Relaxed structures: amorphous SiO2/HfO2 with an oxide layer of 75% Ag and 25% Ba

Each slab has the added oxide between SiO2 below and HfO2 above. Learned potentials melted, quenched and relaxed it. DFT then relaxed only its middle, for up to 12 steps.

A slab (Ag6Ba2Hf24O101Si24), relaxed in r2SCAN:
157
Lattice="10.5 0 0 0 10.5 0 0 0 29" pbc="T T F"
O 4.816 9.271 5.311
O 5.303 1.534 5.437
O 2.946 6.941 5.534
O 7.318 10.379 5.522
O 1.127 8.597 5.625
O 5.71 4.229 5.738
Si 5.718 0.02 5.885
O 1.994 0.681 5.954
O 5.503 6.865 6.019
Si 4.252 7.87 6.027
O 0.053 6.23 6.101
O 7.854 5.862 6.237
Si 1.434 7.113 6.22
O 9.991 10.393 6.228
Si 5.011 2.874 6.319
O 3.381 3.003 6.285
O 0.699 2.908 6.394
Si 8.499 0.38 6.534
O 8.59 2.023 6.512
Si 6.28 5.552 6.525
Si 1.025 9.971 6.453
Si 2.096 2.129 6.71
Si 9.253 5.872 7.069
Si 9.8 2.844 7.242
O 5.594 0.103 7.508
O 3.852 8.416 7.494
O 9.397 4.352 7.608
O 1.685 7.072 7.839
O 5.571 2.79 7.864
O 1.512 9.627 7.983
O 8.112 10.235 7.977
O 6.005 5.307 8.126
O 2.183 1.842 8.315
O 9.069 6.907 8.332
Si 2.499 8.381 8.375
O 10.091 1.973 8.578
Si 6.66 10.375 8.69
Si 5.738 3.947 9.002
Si 0.979 1.652 9.426
O 6.109 9.048 9.398
O 6.824 0.982 9.842
O 4.348 4.131 9.811
Si 8.991 7.238 9.946
O 2.883 8.245 9.939
O 6.934 3.656 10.02
O 0.819 0.191 10.106
O 9.679 8.68 10.22
O 7.467 7.311 10.545
O 1.29 2.57 10.717
O 9.637 6.101 10.909
Si 6.449 8.513 10.876
Si 10.241 9.963 11.049
O 9.069 0.576 11.316
Si 7.466 0.711 11.31
Si 4.112 4.558 11.342
Si 3.54 7.751 11.33
O 3.534 6.093 11.383
Si 6.889 3.548 11.628
O 5.104 8.004 11.572
O 6.933 9.756 11.819
Si 2.176 2.26 12.08
O 3.033 3.706 12.124
O 5.527 4.332 12.124
O 3.207 1.069 12.16
O 6.964 2.008 12.159
O 8.06 4.371 12.265
Si 9.072 5.662 12.415
Ag 1.628 5.687 12.479
O 0.344 9.529 12.468
O 2.758 8.394 12.578
O 10.309 4.916 13.152
O 8.227 6.748 13.274
O 1.328 2.3 13.463
Si 1.409 8.802 13.472
O 0.772 7.373 13.864
Ag 9.845 2.59 14.311
Ba 6.428 5.204 14.619
Ba 3.546 0.834 14.674
Ag 2.418 3.826 14.671
O 1.792 9.543 14.844
Ag 9.29 7.985 14.978
Ag 10.232 5.268 15.216
O 4.58 3.434 15.313
Ag 2.226 6.553 15.267
O 8.281 3.689 15.379
O 9.918 7.57 16.913
O 3.218 7.489 17.002
O 2.863 2.217 17.096
O 6.483 2.249 17.113
O 2.855 4.78 17.141
O 6.522 7.485 17.059
O 9.977 10.015 17.137
O 10.094 2.308 17.171
O 6.439 4.766 17.165
O 3.127 9.985 17.164
O 6.497 9.972 17.162
Hf 4.741 3.419 17.299
Hf 8.208 3.423 17.33
O 10.133 4.809 17.263
Hf 1.26 8.863 17.297
Hf 8.235 8.727 17.536
Hf 4.821 8.689 17.598
Hf 1.25 3.432 17.66
Hf 6.496 0.904 18.646
Hf 3.013 0.875 18.676
Hf 9.994 0.899 18.658
Hf 3.035 6.11 18.653
Hf 6.515 6.078 18.671
Hf 10.02 6.197 18.673
O 1.271 7.319 18.654
O 4.718 1.974 18.844
O 8.256 1.96 18.87
O 8.274 7.29 18.924
O 4.791 7.274 18.993
O 1.267 9.957 19.019
O 1.265 2.003 19.08
O 4.703 4.752 19.065
O 8.253 4.764 19.064
O 8.265 9.963 19.124
O 1.284 4.797 19.196
O 4.776 9.972 19.157
O 3.011 0.638 20.79
O 6.507 0.635 20.791
O 10.012 0.634 20.796
O 3.013 5.888 20.798
O 6.509 5.885 20.801
O 10.008 5.884 20.8
O 3.006 3.361 20.992
O 6.507 3.36 20.992
O 10.012 3.357 20.991
O 3.007 8.613 20.995
O 6.51 8.607 20.991
O 10.008 8.608 20.987
Hf 1.259 4.473 21.285
Hf 4.758 4.475 21.285
Hf 8.261 4.474 21.283
Hf 1.258 9.725 21.277
Hf 4.76 9.722 21.278
Hf 8.258 9.723 21.277
Hf 3.008 1.885 22.377
Hf 6.507 1.887 22.375
Hf 10.009 1.888 22.378
Hf 3.008 7.138 22.382
Hf 6.51 7.136 22.382
Hf 10.009 7.14 22.38
O 4.76 0.592 22.75
O 8.252 0.595 22.747
O 1.266 0.592 22.75
O 1.257 3.032 22.81
O 4.755 3.032 22.806
O 8.26 3.034 22.803
O 1.265 5.845 22.754
O 4.759 5.842 22.76
O 8.261 5.844 22.756
O 1.254 8.285 22.804
O 4.76 8.282 22.803
O 8.26 8.286 22.803

A slab (Ag6Ba2Hf24O101Si24), relaxed in r2SCAN:
157
Lattice="10.5 0 0 0 10.5 0 0 0 29" pbc="T T F"
O 3.835 1.949 5.399
O 5.42 7.312 5.398
O 4.566 9.791 5.482
O 4.214 4.76 5.646
O 7.179 9.641 5.56
O 2.009 0.063 5.833
O 2.869 7.014 5.937
O 0.617 8.298 5.89
O 9.753 10.49 5.891
Si 3.579 0.453 6.043
O 0.619 5.64 6.026
Si 5.799 8.831 5.964
Si 4.319 6.324 6.142
O 7.817 1.751 6.249
Si 3.627 3.347 6.245
Si 8.202 0.136 6.372
O 2.006 3.444 6.423
Si 0.658 9.84 6.388
O 9.778 3.491 6.533
Si 1.352 7.005 6.486
Si 0.667 4.243 6.856
Si 8.435 2.931 7.233
O 3.978 0.544 7.621
O 4.425 3.103 7.641
O 5.976 8.555 7.557
O 4.625 6.351 7.744
O 7.401 4.099 7.756
O 0.725 9.852 7.996
O 8.092 10.269 7.966
O 1.272 7.04 8.119
Si 4.677 1.736 8.479
O 0.771 4.534 8.454
O 8.822 2.155 8.6
Si 5.634 7.336 8.57
O 6.238 1.427 8.803
Si 7.788 0.97 9.015
Si 7.799 5.107 8.969
O 9.209 5.945 8.969
O 6.863 6.361 9.02
Si 1.588 5.771 9.172
O 4.678 8.173 9.611
Si 0.556 9.579 9.613
O 3.071 5.484 9.742
O 4.118 1.71 10.047
O 9.988 8.362 10.062
O 2.068 9.193 10.079
O 7.656 4.158 10.259
Si 9.815 6.727 10.282
O 7.846 0.215 10.41
O 0.06 0.484 10.384
O 0.813 6.189 10.516
Si 3.511 8.678 10.634
O 5.411 6.002 11.112
Si 3.821 5.879 11.193
O 9.799 3.172 11.343
O 4.154 9.926 11.438
Si 4.47 1.015 11.498
O 9.039 5.96 11.525
Si 10.141 1.557 11.57
Si 8.588 4.337 11.567
O 3.226 7.398 11.591
Si 7.458 0.305 11.978
O 6.04 1.16 11.994
Ag 6.449 7.629 11.983
O 3.501 4.776 12.34
O 8.831 1.09 12.485
O 0.887 1.592 12.591
O 3.536 1.659 12.669
Ag 5.645 4.165 12.659
O 7.377 9.407 12.748
O 7.803 4.041 12.916
Ag 1.879 5.592 13.354
Si 2.19 1.41 13.553
Ag 1.411 8.64 14.032
O 0.481 6.818 14.248
O 2.164 0.028 14.341
Ag 8.533 8.741 14.444
Ba 9.587 3.093 14.479
O 1.931 2.609 14.662
Ag 0.089 0.001 15.586
O 9.229 5.048 16.015
O 1.742 4.769 16.123
Ba 5.027 5.064 16.136
Hf 0.232 6.393 16.137
O 8.969 1.513 16.162
Si 2.185 3.239 16.16
O 9.375 7.945 16.225
O 3.721 2.819 16.583
O 1.449 2.429 17.39
O 6.837 3.499 17.501
O 4.573 7.022 17.509
O 1.683 7.254 17.481
O 7.22 6.647 17.717
O 4.558 10.149 17.657
Hf 8.342 4.868 17.806
O 2.057 10.14 17.751
O 7.366 10.06 17.838
O 9.833 10.062 17.823
Hf 3.313 1.254 17.948
Hf 8.693 1.258 18.052
Hf 8.642 8.355 18.104
Hf 3.394 8.482 18.067
O 9.826 6.24 18.25
O 9.502 3.349 18.438
O 4.865 4.901 19.118
O 4.83 1.615 19.198
Hf 5.846 6.711 19.228
Hf 5.971 10.203 19.243
Hf 0.749 2.999 19.306
Hf 5.992 3.312 19.332
Hf 0.915 6.736 19.31
Hf 0.715 10.079 19.296
O 10.14 1.274 19.582
O 10.101 8.359 19.568
O 4.781 8.478 19.581
O 2.188 1.441 19.7
O 7.309 1.448 19.695
O 1.631 4.841 19.662
O 7.411 4.895 19.771
O 2.168 8.39 19.769
O 7.304 8.361 19.75
O 0.931 3.144 21.416
O 6.177 3.159 21.414
O 0.935 6.647 21.417
O 6.18 6.649 21.415
O 6.179 10.147 21.407
O 0.928 10.152 21.41
O 3.456 3.154 21.614
O 8.705 3.153 21.609
O 8.71 6.647 21.604
O 3.459 6.651 21.61
O 8.702 10.149 21.613
O 3.456 10.152 21.602
Hf 2.34 1.401 21.896
Hf 7.593 1.401 21.896
Hf 2.343 4.902 21.902
Hf 7.589 4.902 21.899
Hf 2.343 8.402 21.894
Hf 7.592 8.396 21.895
Hf 10.177 3.148 22.998
Hf 4.927 3.153 23
Hf 10.176 6.647 22.997
Hf 4.928 6.652 23
Hf 10.179 10.148 22.995
Hf 4.926 10.151 22.99
O 0.97 1.396 23.37
O 3.779 1.4 23.421
O 6.219 1.403 23.363
O 9.03 1.402 23.423
O 0.97 4.897 23.372
O 3.779 4.905 23.431
O 6.22 4.904 23.374
O 9.029 4.902 23.426
O 0.97 8.403 23.364
O 3.779 8.405 23.421
O 6.22 8.402 23.367
O 9.03 8.394 23.423

A slab (Ag6Ba2Hf24O101Si24), relaxed in r2SCAN:
157
Lattice="10.5 0 0 0 10.5 0 0 0 29" pbc="T T F"
O 3.696 0.195 5.451
O 1.957 2.213 5.489
O 0.95 10.071 5.538
O 6.264 9.827 5.651
O 7.103 7.134 5.824
O 8.821 9.131 5.834
Si 2.177 0.62 5.911
O 6.562 4.452 5.919
O 9.173 5.46 5.915
O 1.336 4.87 6.005
O 0.394 7.495 6.166
Si 5.102 0.3 6.307
O 3.919 3.954 6.263
Si 7.304 8.705 6.279
Si 10.387 9.056 6.322
O 5.554 1.892 6.427
Si 2.313 3.588 6.355
Si 7.601 5.665 6.361
Si 0.138 5.901 6.516
Si 5.445 3.518 6.721
O 2.238 0.575 7.519
O 4.855 10.169 7.792
O 2.057 3.175 7.902
O 6.982 8.707 7.893
O 10.259 9.547 7.865
O 7.612 5.646 7.984
O 0.058 5.784 8.13
O 5.776 3.847 8.311
Si 1.889 1.726 8.587
O 4.657 7.613 8.697
Si 5.565 8.991 8.657
O 0.335 1.472 8.983
O 2.028 7.199 9.013
Si 6.919 4.729 9.115
Si 10.296 10.442 9.193
Ag 8.45 7.702 9.415
Si 0.736 6.278 9.481
O 2.958 1.603 9.787
Si 3.461 7.191 9.753
O 8.079 3.854 9.866
O 8.858 0.077 9.98
O 1.299 4.862 10.042
O 6.267 5.721 10.19
O 5.928 9.375 10.174
O 0.857 9.854 10.301
O 10.2 7.03 10.418
O 3.645 5.753 10.465
O 3.422 8.189 11.009
Si 2.438 4.923 11.175
Si 3.069 1.925 11.395
Si 8.53 3.685 11.446
Si 8.614 0.495 11.565
O 3.077 3.532 11.585
O 8.324 2.075 11.75
Si 6.25 9.034 11.736
Si 6.454 5.927 11.798
Si 1.047 10.435 11.826
O 1.572 1.448 11.913
O 6.961 7.545 11.864
O 10.001 4.046 11.979
O 4.282 1.36 12.221
O 7.555 4.755 12.211
O 7.381 10.127 12.172
O 1.658 5.559 12.448
O 9.972 10.48 12.379
Ag 9.939 8.068 12.467
Si 3.391 8.503 12.6
O 4.957 9.13 12.72
O 2.107 9.556 12.667
O 5.303 5.795 12.846
Si 0.246 4.995 13.122
Ag 5.119 3.561 13.241
O 9.757 6.194 13.562
O 3.155 7.536 13.825
O 0.684 4.194 14.435
Ba 4.304 0.626 14.753
Ag 2.982 4.37 14.833
Ag 1.089 2.301 15.022
Ba 6.782 6.636 15.051
O 5.03 2.967 15.368
Ag 10.276 6.979 15.475
O 1.857 0.554 15.667
O 4.862 8.6 15.793
O 4.643 5.654 15.898
Hf 3.246 7.262 15.892
O 1.664 8.592 16.193
Si 1.291 10.043 16.798
Hf 5.218 3.959 17.066
O 2.349 5.684 17.107
O 7.056 5.039 17.175
O 10.188 10.239 17.229
O 9.875 7.589 17.428
O 10.277 2.526 17.525
O 6.851 2.576 17.532
O 10.2 5.001 17.491
O 6.966 7.669 17.506
O 6.962 10.212 17.47
O 3.319 2.991 17.623
Hf 1.417 3.93 17.829
O 3.545 7.878 17.789
Hf 5.307 8.884 17.758
Hf 8.566 3.814 17.933
Hf 8.591 9.027 17.968
O 1.84 0.175 18.265
O 4.775 0.165 18.538
O 4.927 5.302 18.767
Hf 10.346 1.124 18.955
Hf 6.785 1.187 18.956
Hf 3.367 1.508 19.042
Hf 6.74 6.287 19.023
Hf 10.297 6.445 19.034
Hf 3.105 6.406 19.052
O 8.658 0.011 19.322
O 1.514 5.068 19.417
O 8.478 5.195 19.36
O 1.498 2.428 19.493
O 8.579 2.465 19.478
O 1.47 7.624 19.528
O 5.299 7.8 19.539
O 5.13 2.437 19.554
O 8.573 7.752 19.558
O 3.31 1.292 21.163
O 6.814 1.292 21.163
O 10.313 1.292 21.164
O 3.317 6.543 21.163
O 6.819 6.542 21.16
O 10.314 6.541 21.162
O 3.318 3.819 21.363
O 6.82 3.821 21.36
O 10.317 3.82 21.361
O 3.317 9.071 21.357
O 6.816 9.07 21.355
O 10.317 9.069 21.357
Hf 1.566 2.708 21.649
Hf 5.069 2.71 21.647
Hf 8.567 2.707 21.649
Hf 1.567 7.959 21.644
Hf 5.066 7.958 21.643
Hf 8.567 7.958 21.642
Hf 3.316 0.045 22.747
Hf 6.815 0.042 22.746
Hf 10.315 0.044 22.747
Hf 3.318 5.294 22.749
Hf 6.82 5.297 22.747
Hf 10.317 5.294 22.749
O 1.564 1.339 23.121
O 5.064 1.34 23.119
O 8.565 1.341 23.124
O 1.568 6.589 23.118
O 5.069 6.59 23.116
O 8.567 6.593 23.12
O 1.566 4.148 23.177
O 5.071 4.15 23.174
O 8.568 4.151 23.174
O 1.566 9.399 23.169
O 5.067 9.398 23.17
O 8.564 9.399 23.166

A slab (Ag6Ba2Hf24O101Si24), relaxed in r2SCAN:
157
Lattice="10.5 0 0 0 10.5 0 0 0 29" pbc="T T F"
O 8.274 3.358 5.29
O 6.327 1.685 5.371
O 5.627 4.313 5.605
O 10.084 5.055 5.699
O 4.597 10.316 5.731
O 1.891 0.118 5.83
Si 6.782 3.162 5.861
O 0.167 2.249 6.004
Si 9.652 3.538 6.146
O 9.786 10.264 6.131
O 1.067 7.062 6.152
O 9.02 7.674 6.171
O 7.184 9.766 6.233
Si 5.993 0.391 6.299
O 3.303 5.57 6.446
O 3.271 8.268 6.371
Si 0.534 0.724 6.533
Si 10.114 6.482 6.509
Si 3.222 9.884 6.451
Si 8.67 9.215 6.662
Si 4.653 4.762 6.871
Si 2.508 6.942 6.863
O 6.888 3.154 7.49
O 4.352 3.371 7.707
O 9.363 3.619 7.729
O 5.704 0.952 7.823
O 5.41 5.811 7.837
O 3.261 10.345 8.003
O 9.987 6.098 8.101
O 0.81 0.624 8.163
Si 5.638 2.513 8.296
O 8.748 9.251 8.283
O 2.224 7.022 8.456
Si 9.175 4.836 8.768
O 6.569 7.898 8.781
O 7.698 5.417 9.032
Si 6.348 6.304 9.036
Si 2.168 0.381 9.053
Si 7.717 8.902 9.512
O 2.765 1.656 9.803
O 5.642 2.794 9.864
O 1.499 4.834 9.867
Si 1.776 6.44 9.861
O 2.005 9.689 10.127
O 9.558 4.166 10.184
O 7.218 10.228 10.311
O 0.492 7.193 10.469
O 5.786 6.152 10.559
O 8.591 8.112 10.661
Si 0.486 4.112 10.905
O 2.979 6.597 10.904
O 1.015 2.665 11.341
Si 2.464 1.97 11.362
Si 5.318 2.776 11.448
Si 9.988 8.014 11.44
Si 1.819 9.679 11.731
O 3.726 2.828 11.843
Si 7.007 0.119 11.945
O 0.24 9.383 11.917
O 6.016 1.461 12.012
Si 5.9 5.769 12.138
O 5.879 4.102 12.18
O 2.272 0.639 12.269
O 0.249 4.788 12.325
Si 3.063 6.99 12.454
O 2.79 8.607 12.48
O 6.161 9.365 12.515
O 8.294 0.561 12.8
O 9.876 7.2 12.832
O 4.497 6.38 12.881
O 7.046 6.125 13.154
Si 0.316 5.996 13.383
O 1.903 6.4 13.44
Ba 8.403 3.137 13.896
Ag 4.653 9.823 13.96
Ag 7.225 8.436 14.114
O 10.139 5.409 14.687
Ag 9.107 0.071 14.927
Ag 1.596 1.12 15.319
Ag 1.852 8.768 15.341
O 3.308 0.038 15.444
Ba 5.344 5.715 15.459
O 10.411 2.298 15.604
Ag 5.048 1.218 15.842
O 6.998 2.018 15.908
O 7.716 4.68 16.044
O 7.62 7.639 16.033
O 3.929 7.652 16.071
Hf 9.089 6.199 16.188
O 0.106 7.639 16.301
Hf 0.357 2.975 17.411
Hf 7.266 3.155 17.431
O 9.795 4.816 17.511
O 1.986 4.1 17.589
O 5.557 4.208 17.687
O 5.604 9.685 17.666
O 9.084 9.816 17.672
Hf 7.328 8.565 17.842
Hf 4.038 8.236 17.857
O 2.106 9.141 17.981
O 9.052 2.438 18.215
Hf 0.199 8.331 18.158
O 8.807 7.161 18.328
O 5.959 7.166 18.365
O 0.709 1.351 18.628
O 3.599 6.493 18.759
O 3.779 1.327 18.919
O 6.998 1.568 18.957
Hf 9.035 0.631 19.202
Hf 2.162 5.153 19.217
Hf 5.437 5.38 19.24
O 0.669 6.685 19.193
Hf 2.201 0.212 19.313
Hf 5.462 0.392 19.323
Hf 9.363 5.476 19.357
O 7.442 4.652 19.601
O 7.418 9.585 19.725
O 0.358 4.156 19.827
O 3.935 9.406 19.819
O 0.227 9.637 19.804
O 3.868 4.232 19.879
O 2.123 0.225 21.425
O 5.624 0.229 21.426
O 9.114 0.229 21.426
O 2.123 5.476 21.43
O 5.624 5.48 21.431
O 9.116 5.481 21.432
O 2.126 2.95 21.62
O 5.628 2.952 21.626
O 9.126 2.953 21.624
O 2.125 8.199 21.622
O 5.626 8.201 21.627
O 9.124 8.202 21.624
Hf 0.376 4.065 21.912
Hf 3.876 4.065 21.912
Hf 7.375 4.07 21.915
Hf 0.376 9.313 21.908
Hf 3.877 9.314 21.909
Hf 7.375 9.319 21.912
Hf 2.126 1.478 23.008
Hf 5.627 1.479 23.012
Hf 9.125 1.48 23.01
Hf 2.126 6.728 23.012
Hf 5.626 6.729 23.016
Hf 9.124 6.731 23.015
O 0.373 0.184 23.378
O 3.875 0.183 23.38
O 7.374 0.185 23.388
O 0.377 2.625 23.437
O 3.875 2.624 23.438
O 7.377 2.627 23.438
O 0.374 5.435 23.383
O 3.876 5.434 23.385
O 7.373 5.436 23.393
O 0.376 7.877 23.438
O 3.875 7.877 23.439
O 7.377 7.878 23.44

A slab (Ag6Ba2Hf24O101Si24), relaxed in r2SCAN:
157
Lattice="10.5 0 0 0 10.5 0 0 0 29" pbc="T T F"
O 10.432 10.447 5.213
O 2.629 0.649 5.314
O 0.204 5.222 5.311
O 7.85 9.579 5.337
O 2.8 4.302 5.431
O 0.784 2.546 5.492
O 5.471 4.987 5.543
O 8.093 5.905 5.502
O 6.049 7.687 5.696
O 9.876 7.841 5.665
O 5.212 10.276 5.71
Si 1.084 0.961 5.795
Si 1.238 4.073 5.892
Si 9.383 9.387 5.906
O 4.524 2.376 6.027
Si 6.55 6.152 6.009
Si 9.622 6.257 6.012
Si 4.257 4.004 6.126
Si 6.425 9.243 6.094
Si 4.026 0.804 6.183
O 1.032 0.646 7.383
O 1.184 4.244 7.504
O 9.28 9.691 7.511
O 6.723 6.075 7.604
O 9.85 6.064 7.63
O 3.598 0.367 7.716
O 4.113 4.438 7.684
O 6.734 9.429 7.696
Si 2.177 0.593 8.505
Si 0.467 5.274 8.524
Si 8.024 10.09 8.46
O 7.815 1.216 8.55
O 5.628 2.714 8.83
O 1.3 6.67 9.031
O 1.872 9.528 9.026
Si 4.728 4.047 9.123
Si 6.389 6.342 9.139
O 5.111 7.326 9.399
O 2.292 1.624 9.722
Si 6.739 1.853 9.652
O 5.924 4.944 9.739
O 0.132 4.356 9.778
Si 1.489 8.138 9.757
O 7.763 6.748 9.911
O 8.306 9.555 9.95
O 3.486 4.284 10.11
O 6.029 0.677 10.598
O 7.589 2.874 10.554
O 0.158 8.508 10.625
Si 4.308 7.445 10.828
O 2.744 7.919 10.79
Si 9.277 9.128 11.158
Si 2.671 1.562 11.329
Si 0.162 4.639 11.38
Si 8.398 6.486 11.376
O 9.964 6.099 11.494
O 5.134 8.678 11.534
O 3.591 0.243 11.578
O 4.244 6.063 11.649
Si 5.153 10.312 11.7
Si 3.359 4.522 11.787
O 3.478 2.798 11.937
Si 8.009 3.58 11.945
O 9.645 3.533 11.967
O 1.667 4.772 11.965
O 7.612 5.232 12.046
O 1.247 1.392 12.075
O 8.463 7.989 12.057
O 9.559 10.366 12.152
Si 0.242 0.591 13.069
O 7.261 2.945 13.169
O 5.681 10.48 13.232
Ag 2.423 8.262 13.281
O 3.614 4.681 13.462
Ag 7.755 0.82 13.778
O 1.046 9.97 13.9
O 9.919 1.588 14.045
O 10.448 4.902 14.215
Ba 6.036 4.766 14.415
Ag 6.372 8.704 14.362
Hf 1.967 5.004 14.545
Ag 2.459 0.888 14.924
Ba 9.806 7.589 14.92
O 1.838 6.961 15.04
Ag 5.316 0.819 15.167
O 1.677 3.109 15.176
O 7.233 6.975 15.222
Hf 9.981 3.247 15.266
O 8.091 3.474 15.831
O 2.812 5.095 16.512
O 0.262 4.74 16.829
O 5.438 1.849 16.93
O 0.159 2.022 16.911
O 0.66 8.617 16.974
O 2.786 1.464 17.135
O 6.037 4.994 17.133
O 3.164 8.743 17.067
Hf 6.927 6.826 17.233
Hf 2.088 6.983 17.184
O 6.008 8.56 17.173
Hf 1.889 3.359 17.293
Hf 7.123 2.891 17.522
Hf 1.828 10.203 17.617
O 8.819 6.687 17.739
O 8.104 1.196 17.926
O 3.71 6.737 18.412
Ag 9.32 8.851 18.511
Hf 9.935 5.241 18.59
Hf 4.626 8.688 18.581
Hf 4.436 1.601 18.712
Hf 9.761 1.823 18.695
O 3.388 3.476 18.688
O 8.675 3.634 18.659
Hf 4.762 4.986 18.791
O 0.955 6.595 18.89
O 3.274 10.322 19.002
O 0.491 0.122 19.088
O 5.871 3.192 19.106
O 0.738 3.411 19.085
O 5.747 -0.001 19.167
O 6.179 6.774 19.211
O 4.689 8.56 20.647
O 9.941 5.257 20.703
O 9.904 1.66 20.8
O 4.658 5.296 20.766
O 9.943 8.585 20.826
O 4.749 1.703 20.916
O 2.014 5.207 20.918
O 1.937 8.669 20.859
O 1.954 1.551 21.004
Hf 1.114 3.414 21.146
O 7.209 4.907 21.208
Hf 0.907 6.869 21.165
Hf 0.825 10.365 21.229
Hf 5.94 10.364 21.152
Hf 6.15 6.734 21.335
O 7.185 8.759 21.379
O 7.26 1.275 21.804
Hf 6.061 3.212 22.294
Hf 3.424 8.642 22.273
Hf 8.788 5.093 22.392
Hf 3.543 5.343 22.427
Hf 8.846 8.434 22.43
Hf 3.476 1.456 22.526
Hf 9.021 1.756 22.525
O 2.7 3.419 22.596
O 10.284 3.418 22.672
O 10.094 6.845 22.734
O 4.772 7.171 22.709
O 4.719 10.178 22.722
O 2.28 6.96 22.763
O 2.169 10.302 22.835
O 7.654 6.785 22.853
O 9.692 10.33 22.878
O 7.871 3.365 23.234
O 5.232 4.698 23.213
O 5.002 2.146 23.534

A slab (Ag6Ba2Hf24O101Si24), relaxed in r2SCAN:
157
Lattice="10.5 0 0 0 10.5 0 0 0 29" pbc="T T F"
O 8.019 7.15 5.31
O 6.321 9.27 5.415
O 5.318 6.712 5.562
O 4.869 4.063 5.703
O 8.17 0.663 5.765
O 5.598 1.404 5.937
Si 6.573 7.713 5.888
O 0.346 6.641 5.957
O 3.066 2.214 6.115
Si 6.651 0.181 6.202
O 2.818 5.676 6.208
Si 4.449 5.534 6.302
Si 9.285 6.987 6.348
O 0.367 1.914 6.353
Si 4.62 2.615 6.435
O 8.524 3.012 6.534
Si 9.27 1.555 6.63
O 1.88 10.378 6.68
Si 1.857 1.486 6.912
Si 1.638 6.504 6.959
O 9.398 8.479 7.001
O 8.886 5.684 7.231
O 2.342 7.92 7.279
O 6.735 7.722 7.508
Si 8.494 4.187 7.647
O 6.513 10.289 7.8
O 4.791 5.529 7.898
Si 1.972 9.331 7.914
O 9.37 0.597 7.953
O 4.869 2.918 8.036
O 7.057 4.287 8.347
Si 9.541 9.507 8.257
O 1.124 5.967 8.425
O 2.27 1.735 8.5
Si 6.81 8.898 8.618
O 9.59 3.572 8.675
Si 5.484 4.293 8.692
O 0.569 9.319 8.75
O 3.149 9.835 8.906
O 8.328 9.06 9.238
Si 2.958 0.783 9.602
O 5.771 8.748 9.767
O 4.439 1.228 10.013
Si 0.866 6.2 10.083
Si 9.622 3.662 10.303
O 5.49 4.154 10.315
O 10.333 7.299 10.578
O 0.211 4.79 10.67
O 8.103 4.016 10.859
O 2.29 6.415 10.884
O 2.058 0.736 10.955
O 9.983 2.327 11.124
Si 6.624 3.469 11.28
O 6.444 1.838 11.411
O 4.723 7.245 11.389
Si 5.721 8.514 11.355
Si 5.024 1.036 11.498
Ag 10.294 9.199 11.525
O 5 9.936 11.888
Si 3.405 6.592 12.044
O 7.068 8.297 12.133
Si 2.427 1.084 12.513
O 3.941 1.739 12.509
Si 10.141 1.851 12.68
O 9.737 0.323 12.808
O 6.452 3.943 12.793
Ba 8.652 6.538 12.835
O 3.705 5.24 12.873
O 1.264 2.131 13.037
O 3.226 7.574 13.392
O 2.434 10.298 13.425
Ag 7.674 10.422 13.436
O 9.349 2.837 13.717
Si 6.243 4.313 14.324
Hf 3.964 9.363 14.324
O 6.245 5.913 14.398
O 5.701 10.292 14.427
Ag 1.67 3.748 14.552
Hf 4.105 6.045 14.714
O 4.906 4.003 15.217
O 8.809 7.342 15.204
Si 8.948 3.179 15.292
O 7.278 3.454 15.268
Ag 7.196 8.703 15.518
O 4.561 7.788 15.633
O 9.589 4.588 15.679
O 2.501 5.408 15.666
Ag 5.317 1.117 16.08
O 3.268 9.929 16.067
O 9.135 1.922 16.265
Hf 8.992 6.342 16.821
Ag 1.748 0.568 16.992
Hf 5.858 3.839 17.177
O 0.395 6.452 17.422
O 6.263 9.664 17.43
Hf 4.347 8.803 17.501
O 7.461 5.15 17.588
Hf 2.12 5.536 17.626
O 4.683 2.32 17.767
O 4.451 5.136 17.763
O 1.542 3.747 18.093
O 3.09 7.347 18.134
O 8.424 7.77 18.225
Hf 8.941 1.516 18.263
O 0.425 1.294 18.437
O 7.221 2.744 18.351
O 3.529 10.162 18.692
Hf 7.173 9.089 19.105
O 5.449 7.923 19.157
O 8.788 10.332 19.278
Hf 4.364 1.218 19.399
Ba 0.309 8.083 19.351
Hf 7.957 4.386 19.513
Hf 4.419 6.248 19.471
Hf 1.002 2.807 19.67
O 9.415 2.866 19.666
O 2.555 5.585 19.908
O 6.024 0.248 19.983
O 6.1 5.231 19.984
O 9.443 5.551 19.956
O 2.589 1.736 20.136
O 0.776 4.028 21.592
O 4.271 4.03 21.594
O 7.781 4.032 21.594
O 0.771 9.279 21.587
O 4.281 9.28 21.588
O 7.775 9.282 21.587
O 0.78 1.307 21.775
O 4.274 1.308 21.78
O 7.777 1.307 21.78
O 0.777 6.554 21.785
O 4.276 6.556 21.782
O 7.774 6.556 21.783
Hf 2.526 0.19 22.066
Hf 6.026 0.191 22.068
Hf 9.527 0.188 22.067
Hf 2.526 5.437 22.077
Hf 6.025 5.44 22.074
Hf 9.525 5.437 22.077
Hf 0.778 2.772 23.173
Hf 4.275 2.773 23.175
Hf 7.779 2.773 23.173
Hf 0.776 8.023 23.171
Hf 4.277 8.024 23.171
Hf 7.776 8.027 23.172
O 6.026 4.066 23.545
O 2.523 9.314 23.534
O 6.028 9.319 23.543
O 9.525 9.317 23.542
O 2.526 1.62 23.6
O 6.026 1.626 23.596
O 9.529 1.623 23.593
O 2.522 4.063 23.551
O 9.53 4.066 23.551
O 2.528 6.874 23.603
O 6.024 6.877 23.6
O 9.524 6.876 23.6
